Relaxed structures from a DFT study of the Σ77 (645)[11-2] symmetric tilt grain boundary in diamond-cubic Si

They can include metastable forms and reference structures, such as a clean host or a free molecule. Learned potentials proposed many of the starting structures, and made any amorphous part.

One form of the boundary (Si196), relaxed in r2SCAN:
196
Lattice="6.6678 0 0 2.2226 19.5033 0 0 0 30.5205" pbc="T T T"
Si 4.179 7.384 0
Si 5.369 1.555 0.447
Si 0.891 5.467 0.405
Si 4.25 19.141 0.637
Si 4.256 3.608 0.805
Si 7.515 17.213 0.951
Si 0.959 1.701 1.083
Si 4.181 15.311 1.118
Si 7.519 13.441 1.377
Si 6.447 19.267 1.471
Si 4.189 11.558 1.573
Si 3.101 17.355 1.629
Si 7.497 9.664 1.884
Si 6.37 15.412 2.002
Si 3.065 13.529 2.208
Si 4.203 7.75 2.325
Si 6.373 11.674 2.427
Si 3.051 9.775 2.602
Si 0.935 5.849 2.712
Si 6.471 7.874 2.966
Si 4.297 4.013 3.133
Si 0.981 2.125 3.385
Si 3.132 6.022 3.56
Si 4.217 0.164 3.799
Si 6.536 4.134 3.927
Si 3.082 17.758 3.935
Si 3.182 2.267 4.245
Si 6.496 0.352 4.396
Si 6.31 15.736 4.399
Si 3.028 13.841 4.593
Si 6.313 12.003 4.779
Si 5.274 17.823 4.803
Si 3.013 10.112 4.883
Si 1.957 15.912 4.886
Si 6.498 8.244 5.234
Si 5.209 10.138 5.638
Si 1.841 12.033 5.579
Si 5.18 13.923 5.58
Si 3.169 6.446 5.922
Si 1.988 8.455 6.196
Si 6.616 4.6 6.283
Si 5.444 6.603 6.496
Si 3.24 2.778 6.572
Si 6.563 0.925 6.657
Si 1.911 16.588 7.051
Si 5.284 18.359 7.084
Si 2.141 4.779 7.256
Si 5.473 2.881 7.379
Si 2.105 0.958 7.48
Si 7.618 18.628 7.49
Si 4.851 9.773 7.909
Si 1.523 11.644 7.918
Si 4.862 13.568 8.074
Si 6.085 7.861 8.321
Si 2.476 9.522 8.278
Si 5.965 11.596 8.759
Si 8.121 15.304 8.884
Si 2.672 13.326 9.039
Si 4.688 17.201 9.089
Si 5.842 15.197 9.428
Si 2.331 1.237 9.793
Si 5.667 3.139 9.786
Si 2.35 5.061 9.792
Si 7.919 18.872 9.758
Si 2.539 16.971 10.085
Si 5.772 7.058 10.445
Si 5.701 18.813 10.435
Si 6.807 1.232 10.576
Si 3.461 3.119 10.602
Si 2.437 8.959 10.594
Si 6.848 4.978 10.77
Si 3.482 6.867 10.981
Si 5.876 10.982 11.044
Si 2.555 12.816 11.368
Si 6.908 8.869 11.47
Si 3.619 10.742 11.728
Si 5.807 14.702 11.757
Si 6.985 12.703 12.181
Si 2.505 16.546 12.345
Si 3.62 14.513 12.614
Si 5.732 18.435 12.682
Si 0.187 0.867 12.888
Si 6.892 16.419 12.949
Si 3.521 2.778 12.976
Si 6.889 4.642 13.172
Si 3.526 6.538 13.384
Si 3.522 18.349 13.419
Si 4.623 0.769 13.592
Si 6.923 8.478 13.785
Si 1.34 2.67 13.859
Si 4.671 4.559 14.003
Si 3.609 10.367 14.073
Si 1.337 6.427 14.265
Si 4.677 8.308 14.49
Si 6.943 12.287 14.502
Si 1.391 10.236 14.849
Si 3.57 14.133 14.918
Si 6.849 16.028 15.248
Si 4.711 12.119 15.26
Si 7.999 14.036 15.666
Si 3.521 17.948 15.707
Si 4.64 0.363 15.897
Si 4.634 15.895 16.065
Si 1.376 2.29 16.211
Si 7.932 17.803 16.344
Si 4.709 4.193 16.378
Si 1.371 6.062 16.637
Si 2.443 0.237 16.731
Si 4.701 7.946 16.833
Si 5.79 2.148 16.89
Si 1.393 9.839 17.145
Si 2.521 4.091 17.262
Si 5.825 5.974 17.468
Si 4.687 11.753 17.585
Si 2.517 7.829 17.687
Si 5.84 9.729 17.862
Si 7.955 13.654 17.972
Si 2.419 11.629 18.226
Si 4.593 15.49 18.393
Si 7.909 17.378 18.645
Si 5.758 13.482 18.82
Si 4.674 19.339 19.059
Si 5.808 1.745 19.195
Si 2.354 15.369 19.187
Si 5.708 17.236 19.505
Si 2.581 3.767 19.66
Si 2.394 19.151 19.656
Si 5.862 5.662 19.853
Si 2.577 7.5 20.04
Si 3.617 1.68 20.064
Si 6.933 3.591 20.147
Si 5.878 9.391 20.144
Si 2.392 11.259 20.494
Si 3.71 5.58 20.84
Si 7.05 7.47 20.839
Si 3.682 9.365 20.898
Si 5.721 13.057 21.183
Si 6.902 11.048 21.456
Si 2.275 14.903 21.544
Si 3.447 12.901 21.756
Si 5.651 16.725 21.833
Si 2.327 18.579 21.918
Si 3.606 1.144 22.344
Si 6.979 2.915 22.311
Si 6.75 14.724 22.517
Si 3.417 16.623 22.639
Si 6.785 18.545 22.74
Si 1.273 0.875 22.75
Si 7.367 7.859 23.178
Si 4.039 9.73 23.169
Si 4.028 5.936 23.334
Si 6.415 9.981 23.538
Si 2.805 11.642 23.581
Si 2.925 7.907 24.02
Si 0.77 4.2 24.144
Si 4.202 2.303 24.349
Si 6.218 6.177 24.3
Si 3.049 4.306 24.689
Si 0.972 0.631 25.018
Si 3.223 16.364 25.046
Si 6.541 14.442 25.052
Si 6.559 18.266 25.053
Si 6.351 2.532 25.345
Si 3.19 0.69 25.695
Si 3.118 12.445 25.706
Si 2.083 18.271 25.837
Si 6.453 10.544 25.854
Si 5.429 16.384 25.862
Si 2.043 14.526 26.03
Si 5.409 12.636 26.241
Si 3.015 8.521 26.304
Si 6.336 6.687 26.628
Si 1.982 10.634 26.73
Si 3.083 4.801 27.017
Si 5.272 8.762 26.988
Si 1.905 6.8 27.441
Si 6.385 2.958 27.605
Si 3.159 1.068 27.942
Si 5.271 4.991 27.874
Si 8.703 18.636 28.148
Si 1.998 3.084 28.21
Si 5.369 16.725 28.236
Si 2.001 14.862 28.432
Si 5.365 12.965 28.644
Si 5.368 1.154 28.679
Si 4.268 18.734 28.853
Si 1.968 11.025 29.046
Si 7.55 16.834 29.119
Si 5.281 9.136 29.334
Si 4.219 14.944 29.263
Si 7.553 13.077 29.525
Si 1.948 7.216 29.762
Si 4.213 11.195 29.751
Si 7.499 9.268 30.109
Si 5.32 5.37 30.178
Si 2.041 3.476 30.509

One form of the boundary (Si202), relaxed in r2SCAN:
202
Lattice="6.6678 0 0 2.2226 19.5033 0 0 0 31.5549" pbc="T T T"
Si 6.006 14.613 0.071
Si 2.739 0.92 0.161
Si 8.256 18.525 0.343
Si 2.726 12.697 0.386
Si 4.878 16.617 0.596
Si 6.038 10.791 0.805
Si 8.221 14.693 0.843
Si 2.713 8.922 1.062
Si 4.938 12.827 1.191
Si 6.034 6.962 1.549
Si 1.63 10.948 1.542
Si 4.911 8.994 1.846
Si 2.758 5.09 1.908
Si 1.636 7.132 2.153
Si 6.091 3.25 2.282
Si 2.733 1.346 2.495
Si 8.256 18.956 2.657
Si 4.934 5.259 2.794
Si 4.867 16.997 2.922
Si 1.643 3.376 3.112
Si 8.201 15.059 3.173
Si 4.946 1.473 3.315
Si 4.971 13.165 3.518
Si 3.803 19.054 3.458
Si 7.126 17.132 3.565
Si 1.679 11.304 3.895
Si 3.747 15.144 3.899
Si 4.92 9.353 4.13
Si 1.646 7.507 4.436
Si 7.191 13.274 4.385
Si 3.938 11.392 4.672
Si 7.156 9.493 4.792
Si 4.899 5.678 5.183
Si 1.638 3.803 5.519
Si 3.757 7.755 5.475
Si 4.92 1.86 5.692
Si 7.182 5.91 5.733
Si 7.043 17.492 5.831
Si 3.761 19.468 5.769
Si 3.539 15.57 6.162
Si 3.859 3.895 6.434
Si 0.482 1.964 6.509
Si 5.987 19.48 6.548
Si 5.792 15.676 6.612
Si 2.575 17.631 6.604
Si 6.469 13.377 6.655
Si 4.989 11.487 6.824
Si 6.649 9.676 7.04
Si 7.416 7.284 7.637
Si 2.957 8.248 7.723
Si 2.89 14.284 8.067
Si 1.823 10.283 8.302
Si 3.439 12.029 8.462
Si 7.366 14.024 8.795
Si 3.87 0.15 8.909
Si 0.556 2.082 8.939
Si 6.112 15.964 8.85
Si 2.77 17.763 8.909
Si 3.925 4.003 9.002
Si 3.912 15.808 9.487
Si 1.668 0.133 9.711
Si 7.261 6.079 9.668
Si 7.242 17.774 9.66
Si 5.006 2.018 9.762
Si 1.707 3.955 9.897
Si 3.904 7.815 9.884
Si 5.01 5.77 10.26
Si 7.475 9.762 10.422
Si 3.972 11.662 10.734
Si 1.779 7.689 10.924
Si 5.125 9.605 10.947
Si 7.332 13.438 11.1
Si 1.812 11.478 11.648
Si 3.895 15.372 11.706
Si 5.103 13.369 11.897
Si 7.227 17.308 11.91
Si 3.903 19.237 12.032
Si 5.037 1.631 12.148
Si 1.732 3.544 12.325
Si 8.313 15.247 12.296
Si 4.995 17.219 12.625
Si 5.049 5.404 12.65
Si 8.358 19.125 12.827
Si 2.833 1.534 12.988
Si 6.193 3.403 13.187
Si 1.757 7.308 13.205
Si 5.084 9.214 13.333
Si 2.862 5.261 13.513
Si 6.156 7.171 13.818
Si 1.767 11.12 13.933
Si 5.079 12.992 14.215
Si 2.887 9.085 14.258
Si 6.178 10.943 14.54
Si 8.333 14.894 14.607
Si 5.002 16.818 14.921
Si 2.857 12.909 15.011
Si 8.369 18.709 15.144
Si 2.856 1.118 15.34
Si 6.116 14.789 15.362
Si 6.221 3.015 15.556
Si 2.782 16.668 15.699
Si 2.884 4.891 15.848
Si 6.152 18.584 15.938
Si 0.635 0.979 16.12
Si 6.164 6.807 16.164
Si 4.012 2.886 16.373
Si 0.669 4.81 16.62
Si 2.852 8.712 16.582
Si 6.177 10.581 16.84
Si 3.952 6.676 16.969
Si 7.26 8.555 17.32
Si 2.857 12.541 17.326
Si 3.98 10.509 17.624
Si 6.132 14.413 17.685
Si 7.254 12.371 17.93
Si 2.799 16.253 18.059
Si 6.158 18.157 18.273
Si 0.634 0.547 18.435
Si 3.956 14.245 18.571
Si 4.024 2.506 18.699
Si 7.247 16.128 18.889
Si 0.69 4.444 18.95
Si 3.945 18.03 19.093
Si 5.087 0.449 19.235
Si 1.765 2.371 19.343
Si 3.919 6.339 19.296
Si 5.144 4.359 19.677
Si 7.212 8.2 19.673
Si 3.97 10.15 19.907
Si 1.699 6.229 20.162
Si 7.244 11.996 20.213
Si 4.953 8.111 20.45
Si 1.735 10.01 20.57
Si 3.991 13.825 20.96
Si 5.133 11.748 21.252
Si 7.252 15.7 21.297
Si 5.129 0.035 21.547
Si 1.709 13.593 21.511
Si 3.971 17.643 21.47
Si 1.848 2.011 21.609
Si 5.351 3.934 21.94
Si 5.031 15.609 22.212
Si 2.904 0.024 22.326
Si 8.408 17.539 22.287
Si 6.316 1.872 22.381
Si 3.098 3.827 22.389
Si 2.422 6.126 22.433
Si 3.902 8.016 22.602
Si 2.241 9.827 22.817
Si 1.474 12.219 23.415
Si 5.933 11.256 23.501
Si 6.001 5.22 23.844
Si 7.068 9.22 24.08
Si 5.452 7.474 24.24
Si 2.779 3.54 24.628
Si 1.524 5.48 24.573
Si 6.12 1.74 24.687
Si 8.335 17.421 24.717
Si 5.021 19.353 24.686
Si 4.965 15.501 24.779
Si 4.978 3.695 25.265
Si 1.648 1.729 25.437
Si 1.629 13.424 25.446
Si 3.884 17.486 25.539
Si 7.222 19.37 25.488
Si 4.986 11.688 25.662
Si 7.183 15.548 25.674
Si 3.88 13.733 26.037
Si 1.415 9.741 26.199
Si 4.918 7.841 26.512
Si 3.765 9.898 26.724
Si 7.112 11.814 26.701
Si 1.558 6.065 26.878
Si 7.079 8.025 27.426
Si 4.996 4.131 27.484
Si 1.663 2.195 27.687
Si 3.787 6.134 27.674
Si 4.987 0.267 27.809
Si 3.853 17.873 27.926
Si 0.577 4.256 28.073
Si 7.159 15.959 28.102
Si 3.896 2.284 28.402
Si 3.842 14.1 28.428
Si 0.533 0.378 28.604
Si 6.058 17.969 28.766
Si 7.133 12.196 28.983
Si 2.697 16.1 28.964
Si 3.806 10.289 29.11
Si 6.028 14.242 29.291
Si 2.734 12.332 29.595
Si 7.124 8.383 29.71
Si 3.812 6.512 29.993
Si 6.004 10.418 30.035
Si 2.712 8.56 30.318
Si 0.557 4.61 30.384
Si 3.889 2.685 30.698
Si 6.033 6.594 30.789
Si 0.521 0.795 30.922
Si 2.774 4.714 31.139
Si 6.034 18.386 31.118
Si 2.67 16.488 31.333
Si 6.108 2.835 31.477

One form of the boundary (Si206), relaxed in r2SCAN:
206
Lattice="6.6678 0 0 2.2226 19.5033 0 0 0 32.1288" pbc="T T T"
Si 6.217 0.879 0.089
Si 5.07 18.51 0.236
Si 6.169 12.694 0.289
Si 8.381 16.634 0.394
Si 5.041 14.73 0.671
Si 2.877 10.786 0.808
Si 6.279 8.902 1.124
Si 1.708 12.811 1.075
Si 5.135 10.918 1.5
Si 2.906 6.957 1.627
Si 6.277 5.039 1.898
Si 1.805 9.011 1.978
Si 5.186 7.093 2.18
Si 2.918 3.182 2.251
Si 6.221 1.298 2.434
Si 5.067 18.942 2.584
Si 8.378 17.053 2.707
Si 1.79 5.191 2.775
Si 5.022 15.118 2.975
Si 5.143 3.305 3.063
Si 1.749 1.438 3.306
Si 1.678 13.168 3.385
Si 7.27 19.041 3.42
Si 3.919 17.144 3.515
Si 7.261 15.251 3.66
Si 5.146 11.275 3.834
Si 3.928 13.287 3.978
Si 1.806 9.353 4.319
Si 5.196 7.451 4.457
Si 7.368 11.392 4.665
Si 4.082 9.461 4.934
Si 1.765 5.564 5.156
Si 5.141 3.705 5.464
Si 7.335 7.612 5.48
Si 1.718 1.864 5.71
Si 4.052 5.77 5.667
Si 5.027 0 5.768
Si 3.917 17.602 5.809
Si 7.299 15.828 5.873
Si 3.992 13.781 6.192
Si 3.933 1.961 6.54
Si 0.641 3.871 6.461
Si 0.563 0.017 6.586
Si 6.102 17.678 6.618
Si 6.214 14.041 6.739
Si 2.813 15.771 6.652
Si 7.443 12.083 6.927
Si 4.487 9.09 7.202
Si 4.412 6.804 7.705
Si 6.51 7.965 7.675
Si 2.919 12.469 7.785
Si 4.173 10.747 8.714
Si 2.518 15.97 8.929
Si 0.443 0.139 8.976
Si 3.829 2.063 9.011
Si 6.266 11.804 8.952
Si 5.766 14.091 8.964
Si 5.934 17.744 8.96
Si 0.525 4.005 9.087
Si 3.516 14.002 9.449
Si 7.018 15.853 9.725
Si 4.889 0.091 9.785
Si 1.592 2.006 9.839
Si 3.857 6.006 9.82
Si 3.737 17.734 9.768
Si 4.977 3.903 10.048
Si 7.095 7.872 10.023
Si 1.562 5.802 10.362
Si 3.762 9.809 10.801
Si 4.935 7.753 11.009
Si 7.05 11.568 11.128
Si 1.511 9.546 11.367
Si 3.691 13.479 11.667
Si 4.865 11.482 12.021
Si 7.068 15.44 11.965
Si 3.747 17.335 12.067
Si 7.105 19.238 12.138
Si 1.584 1.638 12.246
Si 8.118 13.363 12.284
Si 4.96 3.534 12.472
Si 4.823 15.312 12.625
Si 1.593 5.429 12.781
Si 8.2 17.263 12.858
Si 4.896 19.147 12.971
Si 6.042 1.52 13.102
Si 2.729 3.408 13.29
Si 4.946 7.349 13.33
Si 6.064 5.292 13.644
Si 1.539 9.184 13.702
Si 2.697 7.165 14.014
Si 4.875 11.121 14.298
Si 6.009 9.081 14.555
Si 1.486 13.004 14.579
Si 2.604 10.956 14.884
Si 4.835 14.939 14.929
Si 8.183 16.861 15.161
Si 4.881 18.736 15.316
Si 5.961 12.916 15.383
Si 6.026 1.108 15.454
Si 2.596 14.824 15.635
Si 2.729 3.007 15.658
Si 6.081 4.912 15.997
Si 5.965 16.726 15.959
Si 2.674 18.625 16.153
Si 3.821 0.994 16.3
Si 2.721 6.809 16.353
Si 0.509 2.869 16.459
Si 3.85 4.773 16.735
Si 6.013 8.717 16.872
Si 7.182 6.693 17.139
Si 2.611 10.602 17.188
Si 3.755 8.585 17.565
Si 5.984 12.546 17.691
Si 7.085 10.493 18.042
Si 2.613 14.464 17.962
Si 3.705 12.411 18.245
Si 5.973 16.322 18.315
Si 2.67 18.205 18.499
Si 3.823 0.562 18.648
Si 0.512 2.45 18.771
Si 7.1 14.312 18.84
Si 3.868 4.386 19.04
Si 3.747 16.198 19.127
Si 7.213 6.335 19.449
Si 7.142 18.065 19.37
Si 1.62 0.463 19.485
Si 4.971 2.359 19.579
Si 1.63 4.253 19.725
Si 3.745 8.229 19.899
Si 4.962 6.217 20.042
Si 7.085 10.151 20.383
Si 3.694 12.052 20.521
Si 1.522 8.111 20.73
Si 4.808 10.042 20.998
Si 7.125 13.94 21.22
Si 1.556 11.892 21.544
Si 3.749 15.798 21.528
Si 4.838 13.733 21.732
Si 1.641 0 21.832
Si 7.172 17.64 21.774
Si 4.974 1.902 21.873
Si 1.591 3.675 21.937
Si 4.898 5.722 22.257
Si 8.25 15.633 22.525
Si 4.957 17.543 22.605
Si 2.789 1.825 22.682
Si 6.078 3.733 22.716
Si 8.328 19.487 22.651
Si 2.676 5.462 22.803
Si 1.447 7.421 22.992
Si 4.403 10.413 23.267
Si 2.38 11.538 23.739
Si 5.971 7.035 23.85
Si 4.478 12.7 23.769
Si 4.717 8.756 24.778
Si 2.957 1.76 25.025
Si 6.373 3.534 24.994
Si 3.124 5.412 25.028
Si 2.625 7.699 25.016
Si 8.448 19.364 25.041
Si 5.062 17.44 25.075
Si 8.366 15.498 25.151
Si 5.374 5.501 25.514
Si 5.154 1.769 25.833
Si 1.872 3.651 25.789
Si 4.001 19.412 25.85
Si 5.033 13.497 25.884
Si 7.298 17.497 25.904
Si 1.795 11.632 26.087
Si 3.913 15.6 26.113
Si 7.329 13.701 26.426
Si 5.128 9.694 26.865
Si 3.956 11.751 27.073
Si 1.84 7.935 27.193
Si 7.379 9.957 27.431
Si 5.2 6.024 27.731
Si 1.822 4.063 28.029
Si 5.143 2.168 28.131
Si 4.025 8.022 28.086
Si 1.785 0.266 28.202
Si 0.772 6.141 28.348
Si 7.307 17.865 28.31
Si 3.93 15.969 28.536
Si 4.067 4.191 28.69
Si 7.297 14.074 28.846
Si 0.691 2.24 28.922
Si 3.994 0.356 29.035
Si 2.848 17.983 29.167
Si 3.945 12.154 29.394
Si 6.161 16.095 29.355
Si 2.826 14.211 29.709
Si 7.352 10.319 29.766
Si 6.194 12.338 30.078
Si 4.015 8.382 30.363
Si 7.405 6.5 30.643
Si 2.882 10.422 30.619
Si 6.287 8.547 30.948
Si 4.055 4.564 30.994
Si 0.707 2.642 31.225
Si 4.009 0.768 31.381
Si 2.93 6.588 31.448
Si 2.865 18.395 31.518
Si 6.294 4.679 31.7
Si 6.162 16.497 31.723
Si 2.925 2.778 32.024
Si 2.809 14.591 32.061

One form of the boundary (Si206), relaxed in r2SCAN:
206
Lattice="6.6678 0 0 2.2226 19.5033 0 0 0 32.0175" pbc="T T T"
Si 7.526 15.475 0.03
Si 4.287 1.79 0.078
Si 3.167 19.398 0.259
Si 4.179 13.556 0.36
Si 6.462 17.533 0.476
Si 7.523 11.69 0.791
Si 3.09 15.607 0.777
Si 4.2 9.814 1.062
Si 6.377 13.7 1.165
Si 7.509 7.947 1.405
Si 3.088 11.804 1.6
Si 4.246 5.975 1.791
Si 6.372 9.979 1.948
Si 0.967 4.047 2.073
Si 3.076 8.01 2.08
Si 4.318 2.196 2.418
Si 6.515 6.091 2.417
Si 0.983 0.295 2.593
Si 6.492 17.954 2.786
Si 3.158 4.197 2.917
Si 3.074 15.962 3.106
Si 6.555 2.293 3.219
Si 3.181 0.447 3.47
Si 6.276 14.013 3.502
Si 8.711 18.036 3.594
Si 5.345 16.158 3.732
Si 3.015 12.106 3.998
Si 1.853 14.143 4.1
Si 6.257 10.386 4.318
Si 3.003 8.33 4.365
Si 6.503 6.468 4.69
Si 1.817 10.276 5.039
Si 5.213 8.404 5.099
Si 5.073 12.496 5.152
Si 3.16 4.568 5.281
Si 6.638 2.681 5.598
Si 2.013 6.602 5.628
Si 3.253 0.858 5.843
Si 5.453 4.695 5.808
Si 2.129 18.48 5.902
Si 5.446 16.591 5.98
Si 2.021 14.609 6.332
Si 4.354 14.616 6.508
Si 2.159 2.856 6.588
Si 5.487 0.936 6.668
Si 4.344 18.517 6.718
Si 7.667 16.658 6.755
Si 4.841 7.883 7.34
Si 1.513 9.739 7.379
Si 4.823 11.527 7.61
Si 2.497 7.631 7.734
Si 5.805 5.836 7.754
Si 8.075 13.324 8.227
Si 5.984 9.613 8.306
Si 2.639 11.373 8.56
Si 4.62 14.929 8.784
Si 5.89 13.024 9.044
Si 7.9 16.835 9.045
Si 5.655 1.129 9.095
Si 4.531 18.686 9.062
Si 2.354 3.058 9.159
Si 2.43 14.9 9.572
Si 5.688 16.757 9.725
Si 3.442 1.069 9.907
Si 5.786 5.048 9.902
Si 2.334 18.699 9.858
Si 2.434 6.97 10.036
Si 6.846 2.948 10.126
Si 3.474 4.868 10.405
Si 5.864 8.934 10.565
Si 2.524 10.793 10.868
Si 6.921 6.853 10.959
Si 3.592 8.719 11.227
Si 5.851 12.584 11.332
Si 6.994 10.598 11.745
Si 2.431 14.476 11.811
Si 5.708 16.384 12.004
Si 3.622 12.473 12.089
Si 2.363 18.32 12.17
Si 3.485 0.734 12.287
Si 6.872 2.615 12.532
Si 6.861 14.372 12.464
Si 3.527 4.529 12.825
Si 3.496 16.321 12.754
Si 6.806 18.23 12.925
Si 1.286 0.605 13.14
Si 4.643 2.506 13.334
Si 6.925 6.449 13.285
Si 3.571 8.322 13.581
Si 1.331 4.387 13.676
Si 4.682 6.29 13.999
Si 6.943 10.196 14.036
Si 3.597 12.091 14.387
Si 1.373 8.175 14.459
Si 4.697 10.05 14.75
Si 6.868 13.99 14.761
Si 3.502 15.931 15.049
Si 1.371 11.959 15.122
Si 6.806 17.843 15.247
Si 1.278 0.211 15.47
Si 4.642 13.904 15.488
Si 4.652 2.134 15.697
Si 7.934 15.833 15.767
Si 1.364 4.028 16.039
Si 4.603 17.713 16.087
Si 5.723 0.106 16.268
Si 4.712 5.947 16.369
Si 2.428 1.971 16.485
Si 5.8 3.896 16.786
Si 1.368 7.813 16.799
Si 4.691 9.689 17.071
Si 2.513 5.803 17.174
Si 1.382 11.556 17.414
Si 5.802 7.699 17.609
Si 4.644 13.528 17.799
Si 2.519 9.525 17.957
Si 5.814 11.494 18.088
Si 7.924 15.456 18.082
Si 2.375 13.412 18.426
Si 4.573 17.307 18.427
Si 7.907 19.208 18.602
Si 2.398 1.549 18.795
Si 5.732 15.306 18.926
Si 5.816 3.541 19.115
Si 2.335 17.21 19.228
Si 2.614 5.491 19.511
Si 5.709 19.056 19.479
Si 0.179 1.467 19.603
Si 3.546 3.346 19.74
Si 5.876 7.397 20.007
Si 7.038 5.36 20.109
Si 2.633 9.117 20.327
Si 5.887 11.173 20.374
Si 2.388 13.035 20.699
Si 7.073 9.228 21.048
Si 3.678 11.099 21.108
Si 3.818 7.007 21.161
Si 5.731 14.936 21.29
Si 6.878 12.901 21.637
Si 2.253 16.822 21.607
Si 3.437 14.808 21.816
Si 6.761 1.023 21.911
Si 5.637 18.646 21.852
Si 3.445 2.912 21.989
Si 6.87 4.894 22.341
Si 4.537 4.888 22.517
Si 6.731 16.648 22.596
Si 4.547 0.986 22.726
Si 3.403 18.567 22.676
Si 1.224 2.845 22.763
Si 4.049 11.62 23.349
Si 7.377 9.764 23.388
Si 4.067 7.976 23.619
Si 6.394 11.872 23.743
Si 3.085 13.668 23.763
Si 0.816 6.179 24.236
Si 2.907 9.89 24.315
Si 6.252 8.13 24.569
Si 4.27 4.574 24.793
Si 4.36 0.817 25.071
Si 0.99 2.668 25.054
Si 3.001 6.479 25.053
Si 3.236 18.374 25.103
Si 6.536 16.446 25.168
Si 6.461 4.603 25.581
Si 3.203 2.746 25.734
Si 6.556 0.804 25.867
Si 3.104 14.455 25.91
Si 5.448 18.434 25.915
Si 6.457 12.533 26.045
Si 2.045 16.556 26.135
Si 5.417 14.635 26.414
Si 3.026 10.569 26.574
Si 6.367 8.711 26.877
Si 1.97 12.65 26.968
Si 5.298 10.784 27.236
Si 3.04 6.92 27.341
Si 6.459 5.027 27.82
Si 1.896 8.905 27.754
Si 3.183 3.12 28.013
Si 5.269 7.03 28.097
Si 6.527 1.183 28.179
Si 5.405 18.77 28.296
Si 2.03 5.132 28.473
Si 2.019 16.888 28.54
Si 5.395 3.182 28.763
Si 5.363 14.975 28.834
Si 2.084 1.274 28.934
Si 7.604 18.898 29.149
Si 1.965 13.054 29.294
Si 4.248 16.997 29.343
Si 5.32 11.182 29.59
Si 7.56 15.116 29.684
Si 1.947 9.307 30.044
Si 4.209 13.214 30.007
Si 5.293 7.412 30.395
Si 7.517 11.328 30.468
Si 2.022 5.513 30.77
Si 4.193 9.453 30.759
Si 5.389 3.572 31.058
Si 7.519 7.545 31.131
Si 2.084 1.66 31.256
Si 4.249 5.599 31.497
Si 7.612 19.292 31.479
Si 4.239 17.37 31.706
Si 0.957 3.671 31.776
